Relaxed point defects in Cd2Ge2AsP3 (C2)

Each is one defect in a periodic cell, named by the atoms that it adds and removes. Nearby atoms may have rearranged, and its site needn't be the most stable one. Unless it was free, the lattice is the bulk crystal's, which may come from another functional.

One P vacancy (As6Cd12Ge12P17, charge +3), relaxed in r2SCAN:
47
Lattice="3.4772 -8.6948 5.157 3.4772 8.6948 5.157 -5.4028 0 10.3418" pbc="T T T"
P 1.203 -1.532 3.679
P 1.229 4.308 3.716
Cd -0.665 -0.285 4.74
As 3.449 -4.562 5.192
Cd 1.564 2.894 5.839
Cd 1.529 -2.872 5.887
P -0.393 1.419 6.582
Ge 4.476 -5.673 6.996
Ge 4.032 5.683 7.135
Ge 4.035 -0.06 7.151
P 2.13 -1.263 7.739
P 2.127 4.487 7.738
Ge 0.222 -0.059 8.319
Ge 0.221 5.684 8.339
Ge -0.22 -5.675 8.478
P -1.515 -1.529 8.824
P -1.57 4.267 8.833
P 4.648 1.415 8.892
Cd 2.725 -2.883 9.582
Cd -3.387 0.001 9.607
Cd 2.692 2.89 9.635
As 0.795 -4.559 10.288
As 0.742 1.252 10.287
As 0.665 7.042 10.291
Cd 4.923 -0.286 10.736
Cd -1.187 -2.876 10.983
Cd -1.152 2.921 10.971
P 3.052 -1.539 11.789
P -3.035 1.294 11.802
P 3.036 4.303 11.755
Ge 1.257 -0.096 12.217
Ge 1.278 -5.891 12.273
Ge 1.251 5.754 12.259
P -0.573 -7.121 12.91
P -0.573 -1.337 12.91
P -0.569 4.465 12.909
Ge -2.427 -5.892 13.544
Ge -2.403 -0.089 13.597
Ge -2.39 5.758 13.554
P 1.891 1.29 14.009
Cd 0.036 -2.88 14.837
Cd 0.006 2.921 14.85
As -1.893 1.256 15.531
As -1.81 7.043 15.527
Cd 2.246 0.004 16.208
P 0.374 -1.528 16.99
P 0.422 4.266 16.986

One P vacancy (As6Cd12Ge12P17, charge -3), relaxed in r2SCAN:
47
Lattice="3.4772 -8.6948 5.157 3.4772 8.6948 5.157 -5.4028 0 10.3418" pbc="T T T"
P 1.218 -1.541 3.723
P 1.235 4.341 3.671
Cd -0.797 0.168 3.891
As 3.444 1.216 5.208
As 3.442 7.179 5.209
As 3.492 -4.731 5.334
Cd 1.562 -2.986 5.83
Cd 1.481 2.949 5.815
P -0.463 1.335 6.443
Ge 4.042 5.764 7.1
Ge 4.023 -0.072 7.215
Ge 3.862 -6.149 7.442
P 2.126 -1.343 7.74
P 2.129 4.528 7.736
Ge 0.394 -6.12 8.036
Ge 0.23 -0.067 8.255
Ge 0.214 5.76 8.372
P -1.548 -1.476 8.844
P -1.53 4.258 8.846
P 4.719 1.33 9.026
Cd 2.776 2.941 9.65
Cd 2.696 -2.988 9.652
Cd -3.411 0.07 9.74
As 0.744 -4.712 10.15
As 0.811 1.217 10.267
As 0.813 7.175 10.263
Cd -1.125 -2.98 10.923
Cd -1.105 2.887 11.002
Cd 5.069 0.174 11.584
P 3.052 -1.536 11.754
P 3.015 4.347 11.789
P -3.003 1.415 11.893
Ge 1.3 -5.866 12.208
Ge 1.273 5.801 12.227
Ge 1.266 -0.125 12.283
P -0.573 -7.103 12.91
P -0.568 -1.421 12.915
P -0.573 4.535 12.908
Ge -2.405 -0.127 13.534
Ge -2.453 -5.867 13.601
Ge -2.425 5.797 13.59
P 1.867 1.419 13.923
Cd -0.038 2.883 14.811
Cd -0.031 -2.999 14.906
Cd 2.266 0.071 16.078
P 0.402 -1.48 16.97
P 0.381 4.259 16.965

One P vacancy (As6Cd12Ge12P17, charge +1), loosely relaxed in r2SCAN:
47
Lattice="3.4772 -8.6948 5.157 3.4772 8.6948 5.157 -5.4028 0 10.3418" pbc="T T T"
P 1.163 -1.493 3.665
Cd -0.718 -0.072 4.559
As 3.502 -4.617 5.226
As 3.482 1.25 5.167
Cd 1.571 -2.91 5.813
Cd 1.546 2.952 5.791
P -0.387 1.441 6.588
P -0.336 -4.419 6.653
Ge 4.015 5.714 7.114
Ge 3.891 -6.021 7.194
Ge 4.018 -0.061 7.152
P 2.127 -1.299 7.737
P 2.132 4.485 7.739
Ge 0.322 -5.988 8.302
Ge 0.24 -0.054 8.318
Ge 0.245 5.716 8.36
P 4.587 -4.423 8.815
P -1.525 -1.502 8.838
P -1.554 4.29 8.846
P 4.648 1.435 8.882
Cd 2.69 -2.911 9.659
Cd -3.416 0.03 9.685
Cd 2.713 2.941 9.679
As 0.745 -4.606 10.261
As 0.771 1.252 10.31
As 0.75 7.04 10.328
Cd 4.986 -0.101 10.886
Cd -1.169 -2.888 10.963
Cd -1.166 2.909 10.983
P 3.1 -1.497 11.807
P -3.074 1.385 11.828
Ge 1.287 -5.855 12.266
Ge 1.286 -0.081 12.284
Ge 1.327 5.71 12.298
P -0.569 -7.121 12.911
P -0.571 -1.357 12.912
P -0.572 4.477 12.904
Ge -2.428 -0.076 13.526
Ge -2.476 5.702 13.515
Ge -2.43 -5.855 13.555
P 1.922 1.376 13.993
Cd 0.011 2.914 14.834
Cd 0.014 -2.903 14.858
As -1.877 7.026 15.48
Cd 2.278 0.025 16.139
P 0.384 -1.506 16.976
P 0.414 4.286 16.972

One P vacancy (As6Cd12Ge12P17, charge -1), loosely relaxed in r2SCAN:
47
Lattice="3.4772 -8.6948 5.157 3.4772 8.6948 5.157 -5.4028 0 10.3418" pbc="T T T"
P 1.186 -1.497 3.687
P 1.165 4.296 3.663
Cd -0.674 0.14 4.331
As 3.443 1.233 5.159
As 3.496 7.129 5.195
As 3.487 -4.739 5.364
Cd 1.575 -2.963 5.828
Cd 1.526 2.968 5.806
P -0.4 1.425 6.573
Ge 4.023 5.743 7.12
Ge 4 -0.061 7.152
Ge 3.937 -6.238 7.406
P 2.128 -1.321 7.739
P 2.127 4.516 7.74
Ge 0.318 -6.229 8.091
Ge 0.256 -0.055 8.313
Ge 0.234 5.75 8.363
P -1.523 -1.47 8.843
P -1.545 4.294 8.833
P 4.651 1.42 8.891
Cd 2.66 -2.977 9.649
Cd -3.387 0.074 9.709
Cd 2.731 2.963 9.672
As 0.737 -4.734 10.132
As 0.81 1.23 10.315
As 0.808 7.151 10.268
Cd -1.119 -2.98 10.904
Cd -1.086 2.944 10.993
Cd 4.939 0.047 11.06
P 3.061 -1.51 11.787
P 3.088 4.294 11.812
P -2.942 1.408 11.85
Ge 1.285 -5.841 12.226
Ge 1.239 -0.117 12.314
Ge 1.34 5.783 12.255
P -0.572 -7.098 12.911
P -0.571 -1.454 12.914
P -0.57 4.58 12.903
Ge -2.384 -0.122 13.504
Ge -2.431 -5.846 13.598
Ge -2.481 5.773 13.558
P 1.796 1.403 13.976
Cd -0.059 2.944 14.82
Cd -0.045 -2.994 14.926
Cd 2.264 0.056 16.11
P 0.383 -1.475 16.974
P 0.396 4.286 16.992

One P vacancy (As6Cd12Ge12P17, charge +2, atomic moments summing to 0.5 μB), loosely relaxed in r2SCAN:
47
Lattice="3.4772 -8.6948 5.157 3.4772 8.6948 5.157 -5.4028 0 10.3418" pbc="T T T"
P 1.183 -1.502 3.664
P 1.158 4.295 3.686
Cd -0.682 -0.191 4.679
As 3.493 -4.598 5.208
As 3.493 1.242 5.179
Cd 1.569 -2.901 5.825
Cd 1.564 2.939 5.803
P -0.375 1.437 6.592
Ge 4.082 -5.914 7.142
Ge 4.021 5.708 7.119
Ge 4.023 -0.067 7.154
P 2.129 -1.295 7.736
P 2.132 4.49 7.737
Ge 0.235 -0.064 8.317
Ge 0.106 -5.859 8.36
Ge 0.237 5.706 8.351
P -1.522 -1.516 8.836
P -1.562 4.281 8.838
P 4.636 1.433 8.882
Cd 2.704 -2.902 9.641
Cd -3.395 0.029 9.666
Cd 2.694 2.928 9.663
As 0.764 -4.583 10.282
As 0.757 1.245 10.295
As 0.706 7.037 10.32
Cd 4.955 -0.204 10.784
Cd -1.177 -2.877 10.975
Cd -1.146 2.93 10.967
P 3.083 -1.505 11.805
P -3.025 1.364 11.816
P 3.096 4.303 11.774
Ge 1.285 -5.877 12.271
Ge 1.273 -0.082 12.26
Ge 1.29 5.728 12.29
P -0.573 -7.127 12.912
P -0.569 -1.343 12.912
P -0.571 4.465 12.907
Ge -2.416 -0.077 13.542
Ge -2.44 5.719 13.524
Ge -2.432 -5.872 13.551
P 1.88 1.353 14.002
Cd 0.024 -2.889 14.846
Cd -0.011 2.931 14.854
As -1.838 7.029 15.487
Cd 2.259 0.024 16.162
P 0.38 -1.52 16.978
P 0.418 4.281 16.979

One P vacancy (As6Cd12Ge12P17, charge -2, atomic moments summing to 0.5 μB), relaxed in r2SCAN:
47
Lattice="3.4772 -8.6948 5.157 3.4772 8.6948 5.157 -5.4028 0 10.3418" pbc="T T T"
P 1.176 -1.504 3.707
P 1.214 4.318 3.682
Cd -0.763 0.271 3.95
As 3.444 1.216 5.194
As 3.433 7.171 5.227
As 3.479 -4.736 5.351
Cd 1.554 -2.965 5.824
Cd 1.492 2.934 5.824
P -0.45 1.347 6.469
Ge 4.031 5.753 7.111
Ge 4.021 -0.072 7.2
Ge 3.959 -6.181 7.414
P 2.128 -1.337 7.74
P 2.127 4.512 7.737
Ge 0.299 -6.174 8.073
Ge 0.235 -0.067 8.27
Ge 0.226 5.754 8.367
P -1.539 -1.483 8.843
P -1.535 4.268 8.833
P 4.703 1.343 9.001
Cd 2.762 2.93 9.646
Cd 2.692 -2.974 9.656
Cd -3.418 0.051 9.719
As 0.752 -4.728 10.134
As 0.846 7.176 10.243
As 0.808 1.217 10.282
Cd -1.125 -2.993 10.909
Cd -1.085 2.921 10.998
Cd 5.031 0.241 11.489
P 3.083 -1.508 11.768
P 3.039 4.315 11.787
P -2.948 1.396 11.863
Ge 1.3 -5.868 12.211
Ge 1.305 5.8 12.229
Ge 1.25 -0.139 12.288
P -0.573 -7.102 12.91
P -0.571 -1.456 12.914
P -0.571 4.568 12.908
Ge -2.394 -0.139 13.526
Ge -2.451 -5.871 13.604
Ge -2.45 5.799 13.588
P 1.806 1.393 13.955
Cd -0.061 2.915 14.816
Cd -0.033 -3.008 14.92
Cd 2.287 0.042 16.098
P 0.397 -1.485 16.972
P 0.386 4.265 16.983

One As vacancy (As5Cd12Ge12P18, charge +3), relaxed in r2SCAN:
47
Lattice="3.4772 -8.6948 5.157 3.4772 8.6948 5.157 -5.4028 0 10.3418" pbc="T T T"
Ge 0.648 2.619 2.427
P 1.197 -1.559 3.651
P 1.168 4.354 3.752
Cd -0.742 -0.026 4.43
As 3.472 1.234 5.151
As 3.472 7.002 5.153
Cd 1.311 -2.697 5.878
Cd 1.514 2.851 5.89
P -0.424 1.357 6.606
Ge 3.967 -0.105 7.097
Ge 3.94 5.684 7.113
P 2.106 -7.09 7.644
P 2.119 -1.316 7.791
P 2.083 4.468 7.758
Ge 0.24 -5.872 8.386
Ge 0.225 -0.061 8.362
Ge 0.21 5.725 8.371
P -1.54 -1.5 8.84
P 4.621 1.375 8.805
P -1.569 4.251 8.865
Cd 2.706 2.889 9.643
Cd 2.683 -2.882 9.714
Cd -3.47 -0.069 9.721
As 0.772 -4.554 10.323
As 0.774 1.256 10.323
As 0.777 7.051 10.324
Cd -1.129 -2.879 10.938
Cd 5.019 -0.059 10.922
Cd -1.162 2.888 10.999
P 3.094 -1.496 11.806
P -3.078 1.374 11.833
P 3.117 4.248 11.779
Ge 1.307 -5.87 12.259
Ge 1.326 -0.059 12.283
Ge 1.338 5.723 12.276
P -0.571 -1.308 12.857
P -0.537 4.467 12.885
P -0.554 -7.088 13.008
Ge -2.425 -0.104 13.547
Ge -2.391 5.691 13.527
P 1.971 1.357 14.042
Cd 0.24 -2.694 14.767
Cd 0.03 2.85 14.753
Cd 2.298 -0.022 16.217
P 0.384 4.351 16.887
P 0.354 -1.551 16.99
Ge 0.903 2.617 18.212

One As vacancy (As5Cd12Ge12P18, charge -3), relaxed in r2SCAN:
47
Lattice="3.4772 -8.6948 5.157 3.4772 8.6948 5.157 -5.4028 0 10.3418" pbc="T T T"
P 1.138 -1.535 3.688
P 1.227 4.243 3.664
Cd -0.747 0.049 4.428
As 3.473 7.07 5.15
As 3.476 1.158 5.155
Cd 2.105 -3.131 5.552
Cd 1.557 2.878 5.818
P -0.175 -4.371 6.57
P -0.412 1.394 6.637
Ge 4.057 -5.636 6.784
Ge 3.981 5.721 7.098
Ge 3.982 -0.153 7.167
P 2.068 -1.436 7.633
P 2.221 -7.007 7.675
P 2.063 4.488 7.764
Ge 0.296 -5.888 8.312
Ge 0.266 -0.12 8.326
Ge 0.134 5.712 8.406
P -1.536 -1.529 8.849
P 4.635 1.36 8.81
Cd 2.765 -2.934 9.613
Cd -3.436 0.056 9.66
Cd 2.741 2.869 9.655
As 0.773 -4.571 10.325
As 0.775 1.217 10.314
As 0.772 7.08 10.326
Cd -1.213 -2.928 11.033
Cd 4.981 0.053 10.989
Cd -1.189 2.865 10.982
P 3.079 -1.53 11.795
P -3.084 1.361 11.839
Ge 1.411 5.706 12.24
Ge 1.251 -5.888 12.337
Ge 1.281 -0.112 12.309
P -0.513 4.482 12.88
P -0.676 -7 12.979
P -0.51 -1.43 13.01
Ge -2.43 -0.153 13.483
Ge -2.433 5.719 13.541
Ge -2.516 -5.621 13.864
P 1.964 1.393 14.006
P 1.722 -4.367 14.076
Cd -0.005 2.874 14.829
Cd -0.555 -3.127 15.085
Cd 2.295 0.055 16.223
P 0.412 -1.536 16.953
P 0.324 4.248 16.977

One As vacancy (As5Cd12Ge12P18, charge +1), relaxed in r2SCAN:
47
Lattice="3.4772 -8.6948 5.157 3.4772 8.6948 5.157 -5.4028 0 10.3418" pbc="T T T"
P 1.184 4.221 3.579
P 1.183 -1.55 3.672
Cd -0.73 0.013 4.454
As 3.469 1.256 5.155
Cd 1.489 2.885 5.815
Cd 1.444 -2.739 5.874
P -0.411 1.361 6.64
Ge 3.944 -5.807 6.888
Ge 4.048 -0.029 7.141
Ge 3.992 5.675 7.106
P 2.138 -7.087 7.697
P 2.083 4.46 7.74
P 2.185 -1.295 7.796
Ge 0.257 -5.889 8.35
Ge 0.242 -0.099 8.368
Ge 0.203 5.711 8.397
P -1.511 -1.572 8.851
P 4.701 1.362 8.92
P -1.602 4.261 8.902
Cd -3.43 -0.066 9.602
Cd 2.744 2.84 9.617
Cd 2.79 -2.977 9.655
As 0.774 -4.558 10.322
As 0.771 1.239 10.319
As 0.775 7.07 10.326
Cd -1.241 -2.98 10.995
Cd 4.981 -0.068 11.035
Cd -1.201 2.839 11.023
P -3.16 1.359 11.725
P 3.155 4.257 11.741
P 3.058 -1.566 11.794
Ge 1.348 5.704 12.248
Ge 1.289 -5.887 12.294
Ge 1.305 -0.092 12.274
P -0.638 -1.289 12.845
P -0.534 4.453 12.903
P -0.592 -7.073 12.956
Ge -2.501 -0.03 13.508
Ge -2.438 5.68 13.531
Ge -2.402 -5.79 13.773
P 1.958 1.362 14.005
Cd 0.12 -2.725 14.767
Cd 0.05 2.879 14.83
As -1.926 7.012 15.492
Cd 2.291 0.028 16.196
P 0.376 -1.538 16.971
P 0.365 4.213 17.059

One As vacancy (As5Cd12Ge12P18, charge -1), loosely relaxed in r2SCAN:
47
Lattice="3.4772 -8.6948 5.157 3.4772 8.6948 5.157 -5.4028 0 10.3418" pbc="T T T"
P 1.206 -1.589 3.673
P 1.233 4.219 3.745
Cd -0.71 0.005 4.427
As 3.474 1.204 5.155
Cd 1.544 -2.914 5.814
Cd 1.539 2.862 5.882
P -0.403 1.346 6.638
Ge 3.999 -5.57 6.882
Ge 4.021 -0.079 7.15
Ge 4.003 5.688 7.062
P 2.23 -7.026 7.709
P 2.153 -1.37 7.757
P 2.107 4.483 7.778
Ge 0.23 -0.14 8.347
Ge 0.291 -5.935 8.356
Ge 0.21 5.714 8.39
P -1.562 -1.542 8.847
P 4.706 1.405 8.837
P -1.59 4.233 8.881
Cd -3.451 0.057 9.639
Cd 2.741 2.816 9.619
Cd 2.798 -2.972 9.673
As 0.774 -4.576 10.321
As 0.769 1.189 10.317
As 0.776 7.075 10.326
Cd -1.248 -2.975 10.972
Cd 5.001 0.057 11.009
Cd -1.198 2.818 11.021
P 3.107 -1.537 11.795
P -3.172 1.419 11.806
P 3.141 4.221 11.763
Ge 1.258 -5.927 12.289
Ge 1.313 -0.132 12.288
Ge 1.342 5.704 12.253
P -0.676 -7.017 12.947
P -0.614 -1.354 12.879
P -0.557 4.476 12.868
Ge -2.482 -0.067 13.497
Ge -2.452 5.687 13.581
Ge -2.474 -5.576 13.764
P 1.954 1.341 14.008
Cd 0.033 -2.875 14.823
Cd 0.012 2.857 14.764
As -1.928 7.078 15.493
Cd 2.273 0.017 16.229
P 0.316 4.218 16.898
P 0.355 -1.582 16.978

One As vacancy (As5Cd12Ge12P18, charge +2, atomic moments summing to 0.5 μB), loosely relaxed in r2SCAN:
47
Lattice="3.4772 -8.6948 5.157 3.4772 8.6948 5.157 -5.4028 0 10.3418" pbc="T T T"
P 1.202 -1.566 3.672
P 1.205 4.264 3.741
Cd -0.715 0.003 4.448
As 3.474 1.24 5.152
As 3.463 7.028 5.166
Cd 1.355 -2.729 5.893
Cd 1.515 2.844 5.883
P -0.414 1.357 6.636
Ge 4.025 -5.794 7.125
Ge 3.968 -0.106 7.097
Ge 3.931 5.696 7.121
P 2.151 -7.077 7.704
P 2.128 -1.324 7.813
P 2.079 4.46 7.766
Ge 0.259 -5.905 8.372
Ge 0.225 -0.077 8.385
Ge 0.207 5.72 8.391
P 4.636 1.351 8.825
P -1.54 -1.522 8.851
P -1.582 4.252 8.888
Cd 2.727 2.878 9.643
Cd 2.78 -2.935 9.699
Cd -3.445 -0.062 9.733
As 0.788 -4.556 10.312
As 0.791 1.247 10.337
As 0.802 7.056 10.33
Cd -1.121 -2.895 10.96
Cd 5.013 -0.019 11.018
Cd -1.171 2.856 11.018
P 3.085 -1.523 11.812
P -3.116 1.399 11.798
P 3.122 4.243 11.783
Ge 1.31 -5.863 12.264
Ge 1.318 -0.082 12.295
Ge 1.334 5.712 12.278
P -0.606 -1.294 12.873
P -0.555 4.48 12.891
P -0.551 -7.1 12.99
Ge -2.474 -0.056 13.523
Ge -2.439 5.684 13.563
P 1.967 1.349 14.043
Cd 0.03 2.855 14.744
Cd 0.185 -2.717 14.783
Cd 2.298 -0.045 16.206
P 0.372 4.34 16.899
P 0.354 -1.554 16.999
Ge 0.907 2.615 18.241

One As vacancy (As5Cd12Ge12P18, charge -2, atomic moments summing to 0.5 μB), loosely relaxed in r2SCAN:
47
Lattice="3.4772 -8.6948 5.157 3.4772 8.6948 5.157 -5.4028 0 10.3418" pbc="T T T"
P 1.184 -1.579 3.709
P 1.24 4.254 3.731
Cd -0.711 0.02 4.442
As 3.475 1.185 5.157
As 3.473 7.087 5.152
Cd 2.066 -3.202 5.599
Cd 1.55 2.868 5.862
P -0.196 -4.396 6.586
P -0.413 1.377 6.647
Ge 4.037 -5.587 6.885
Ge 3.978 5.72 7.09
Ge 3.997 -0.122 7.16
P 2.111 -1.434 7.641
P 2.235 -7.021 7.7
P 2.068 4.491 7.781
Ge 0.3 -5.907 8.328
Ge 0.262 -0.147 8.321
Ge 0.151 5.724 8.405
P -1.549 -1.526 8.845
P 4.648 1.398 8.822
Cd 2.768 -2.928 9.634
Cd -3.447 0.068 9.653
Cd 2.724 2.861 9.665
As 0.773 -4.571 10.322
As 0.772 1.184 10.313
As 0.772 7.092 10.328
Cd -1.223 -2.936 11.003
Cd 4.989 0.068 10.993
Cd -1.179 2.854 10.979
P 3.088 -1.523 11.797
P -3.12 1.41 11.821
Ge 1.404 5.714 12.237
Ge 1.245 -5.898 12.32
Ge 1.285 -0.13 12.312
P -0.515 4.484 12.863
P -0.693 -6.997 12.969
P -0.575 -1.402 12.972
Ge -2.466 -0.108 13.491
Ge -2.428 5.716 13.555
Ge -2.529 -5.582 13.774
P 1.96 1.373 14.004
P 1.76 -4.389 14.06
Cd -0.002 2.865 14.786
Cd -0.431 -3.112 15.003
Cd 2.273 0.041 16.223
P 0.305 4.253 16.916
P 0.379 -1.564 16.951

One Cd vacancy (As6Cd11Ge12P18, charge -2), relaxed in r2SCAN:
47
Lattice="3.4772 -8.6948 5.157 3.4772 8.6948 5.157 -5.4028 0 10.3418" pbc="T T T"
P 0.951 -1.383 3.633
P 1.165 4.281 3.672
As 3.445 1.231 5.136
As 3.409 -4.537 5.164
As 3.459 7.029 5.16
Cd 1.444 -2.785 5.72
Cd 1.392 2.787 5.813
P -0.534 1.224 6.492
Ge 3.947 -5.899 7.126
Ge 4.029 -0.077 7.114
Ge 4.005 5.711 7.141
P 2.125 -1.307 7.729
P 2.092 4.444 7.681
P 2.206 -7.184 7.97
Ge 0.305 -5.891 8.339
Ge 0.217 -0.04 8.317
Ge 0.285 5.749 8.43
P -1.521 -1.523 8.875
P 4.663 1.366 8.877
P -1.528 4.307 8.866
Cd 2.733 2.92 9.642
Cd 2.72 -2.898 9.656
Cd -3.462 -0.007 9.663
As 0.769 -4.556 10.34
As 0.785 1.242 10.32
As 1.124 7.155 10.26
Cd -1.17 -2.909 11.013
Cd -1.161 2.905 10.997
Cd 5.059 0.061 11.124
P 3.108 -1.518 11.807
P -3.095 1.411 11.795
P 3.099 4.295 11.799
Ge 1.36 -5.894 12.297
Ge 1.319 -0.087 12.297
Ge 1.312 5.765 12.251
P -0.568 -7.096 12.904
P -0.59 -1.311 12.923
P -0.554 4.504 12.907
Ge -2.459 -5.877 13.53
Ge -2.536 -0.126 13.509
Ge -2.457 5.719 13.522
P 1.964 1.384 14.017
Cd -0.005 -2.918 14.839
Cd 0.019 2.865 14.807
Cd 2.504 -0.073 16.115
P 0.451 -1.489 16.946
P 0.377 4.265 16.954

One Ge vacancy (As6Cd12Ge11P18, charge -4), relaxed in r2SCAN:
47
Lattice="3.4772 -8.6948 5.157 3.4772 8.6948 5.157 -5.4028 0 10.3418" pbc="T T T"
P 1.19 -1.529 3.724
Cd -0.777 0.099 4.315
As 3.375 1.168 5.115
As 3.567 -4.884 5.384
Cd 1.486 3.029 5.627
Cd 1.734 -3.047 5.779
P -0.372 1.406 6.581
Ge 4.017 -0.057 7.117
Ge 4.019 5.753 7.124
P 2.221 -6.866 7.707
P 2.138 -1.333 7.731
P 2.13 4.472 7.719
Ge 0.263 -0.067 8.317
Ge 0.236 -6.007 8.358
Ge 0.227 5.695 8.36
P 4.629 -4.444 8.585
P -1.536 -1.483 8.845
P 4.686 1.406 8.835
P -1.542 4.259 8.91
Cd 2.855 -2.98 9.627
Cd 2.75 2.893 9.672
Cd -3.349 0.135 9.797
As 0.776 -4.581 10.301
As 0.773 1.22 10.338
As 0.819 7.038 10.311
Cd -1.158 -2.91 10.984
Cd 5.07 0.124 11.116
Cd -1.307 2.787 11.09
P 3.12 -1.526 11.777
P 3.117 4.278 11.828
P -3.265 1.434 11.951
Ge 1.314 -5.871 12.298
Ge 1.315 -0.131 12.314
Ge 1.315 5.701 12.293
P -0.582 -7.091 12.913
P -0.633 4.56 12.886
P -0.511 -1.42 12.965
Ge -2.425 -0.118 13.387
Ge -2.432 -5.746 13.57
Ge -2.554 5.757 13.641
P 1.817 1.387 14.043
Cd -0.148 2.892 14.774
Cd -0.157 -3.052 14.935
As -1.869 7.138 15.531
Cd 2.316 -0.006 16.155
P 0.353 4.285 16.887
P 0.399 -1.5 16.98

One Ge vacancy (As6Cd12Ge11P18, charge -3, atomic moments summing to 0.5 μB), loosely relaxed in r2SCAN:
47
Lattice="3.4772 -8.6948 5.157 3.4772 8.6948 5.157 -5.4028 0 10.3418" pbc="T T T"
P 1.208 -1.524 3.718
Cd -0.688 0.16 4.282
As 3.414 1.184 5.105
As 3.491 -4.937 5.55
Cd 1.496 3.02 5.632
Cd 1.695 -3.018 5.789
P -0.385 1.421 6.576
Ge 4.005 -0.068 7.101
Ge 4.012 5.735 7.14
P 2.229 -6.837 7.547
P 2.13 -1.331 7.729
P 2.101 4.474 7.72
Ge 0.25 -5.919 8.283
Ge 0.254 -0.071 8.308
Ge 0.209 5.706 8.377
P 4.621 -4.445 8.598
P -1.531 -1.491 8.849
P 4.638 1.378 8.835
P -1.565 4.233 8.909
Cd 2.858 -2.967 9.629
Cd 2.71 2.883 9.653
Cd -3.334 0.12 9.799
As 0.774 -4.564 10.281
As 0.754 1.208 10.339
As 0.834 7.099 10.282
Cd -1.169 -2.915 10.995
Cd 5.052 0.055 11.049
Cd -1.3 2.781 11.104
P 3.118 -1.531 11.783
P 3.082 4.319 11.771
P -3.249 1.413 11.954
Ge 1.282 -5.875 12.278
Ge 1.318 -0.136 12.31
Ge 1.299 5.746 12.272
P -0.605 -7.093 12.94
P -0.62 4.56 12.889
P -0.499 -1.447 12.995
Ge -2.396 -0.121 13.393
Ge -2.475 -5.795 13.648
Ge -2.545 5.737 13.645
P 1.889 1.397 14.011
Cd -0.078 2.906 14.793
Cd -0.11 -3.064 14.998
As -1.845 7.109 15.531
Cd 2.312 0.014 16.153
P 0.404 -1.507 16.994
P 0.364 4.269 16.959

One interstitial P atom (As6Cd12Ge12P19, charge +1), loosely relaxed in r2SCAN:
49
Lattice="3.4772 -8.6948 5.157 3.4772 8.6948 5.157 -5.4028 0 10.3418" pbc="T T T"
P 1.122 -1.485 3.71
Cd -0.844 -0.045 4.521
As 3.372 -4.593 5.205
As 3.436 1.218 5.262
As 3.526 7.243 5.273
Cd 1.401 -2.981 5.774
Cd 1.499 2.897 5.848
P -0.398 1.354 6.61
Ge 4.038 5.776 7.122
Ge 3.956 -0.134 7.17
Ge 3.878 -5.816 7.253
P 2.082 -1.445 7.658
P 2.15 4.553 7.684
P 2.026 -7.089 7.825
Ge 0.186 -0.234 8.241
Ge 0.281 5.812 8.23
Ge 0.132 -5.872 8.357
P -1.661 -1.541 8.847
P 4.655 1.391 8.824
P 4.561 -4.331 8.954
Cd 2.824 2.992 9.556
Cd 2.624 -2.85 9.708
Cd -3.361 0.19 9.777
Cd -0.36 2.795 10.106
As 1.194 0.868 10.162
As 0.682 -4.528 10.269
As 0.674 6.984 10.328
Cd -1.182 -2.829 11.019
Cd 4.984 0.127 11.01
P -3.059 -4.355 11.85
P 3.092 -1.395 11.764
P -2.058 3.457 11.76
P 2.932 4.241 11.789
P -3.064 1.518 12.054
Ge 1.296 -5.873 12.157
Ge 1.133 5.63 12.295
Ge 1.25 -0.107 12.391
P -0.543 -7.072 12.934
P -0.578 -1.385 13.031
P -0.799 4.451 13.226
Ge -2.446 -5.871 13.531
P 1.976 -4.298 13.738
Ge -2.426 -0.125 13.671
Ge -2.571 5.886 13.737
P 1.882 1.381 14.074
Cd 0.05 -3.071 14.992
Cd 0.022 2.802 15.027
Cd 2.286 0.004 16.223
P 0.373 -1.509 17.029

One interstitial P atom (As6Cd12Ge12P19, charge +3), relaxed in r2SCAN:
49
Lattice="3.4772 -8.6948 5.157 3.4772 8.6948 5.157 -5.4028 0 10.3418" pbc="T T T"
P 1.108 -1.477 3.709
P 0.967 4.021 3.837
Cd -0.764 0.086 4.508
As 3.462 -4.567 5.171
As 3.427 7 5.215
Cd 1.655 -2.779 5.805
Cd 1.559 2.775 6
P -0.201 -4.39 6.515
P -0.387 1.314 6.674
Ge 3.976 -5.968 7.084
Ge 4.139 -0.049 7.104
Ge 3.97 5.72 7.183
P 2.085 -7.172 7.687
P 2.257 -1.304 7.753
P 2.106 4.49 7.804
Ge 0.324 -5.802 8.272
Ge 0.185 5.678 8.331
Ge 0.336 -0.101 8.37
P 4.704 1.376 8.833
P -1.541 4.239 8.849
P -1.392 -1.558 8.914
Cd -3.42 -0.146 9.642
Cd 2.755 2.84 9.622
Cd 2.665 -2.92 9.677
As 0.742 -4.594 10.333
As 0.794 1.244 10.311
As 0.644 7.01 10.379
Cd 4.952 -0.034 10.952
Cd -1.196 2.842 10.965
Cd -1.144 -2.918 11.079
P 3.063 -1.526 11.801
P -3.098 1.344 11.764
Ge 1.267 -0.114 12.231
P -0.97 6.932 12.19
Ge 1.356 -5.899 12.292
Ge 1.604 5.684 12.341
P -0.668 4.786 12.646
P -0.541 -7.085 13.006
P -0.594 -1.298 12.955
Ge -2.464 -5.845 13.531
Ge -2.496 -0.066 13.528
P 1.849 1.616 13.721
Ge -2.728 5.463 13.862
Cd -0.004 -3.005 14.71
Cd -0.009 2.961 14.852
As -1.891 1.244 15.482
Cd 2.59 0.757 15.872
P 0.366 4.332 16.974
P 0.295 -1.895 17.061
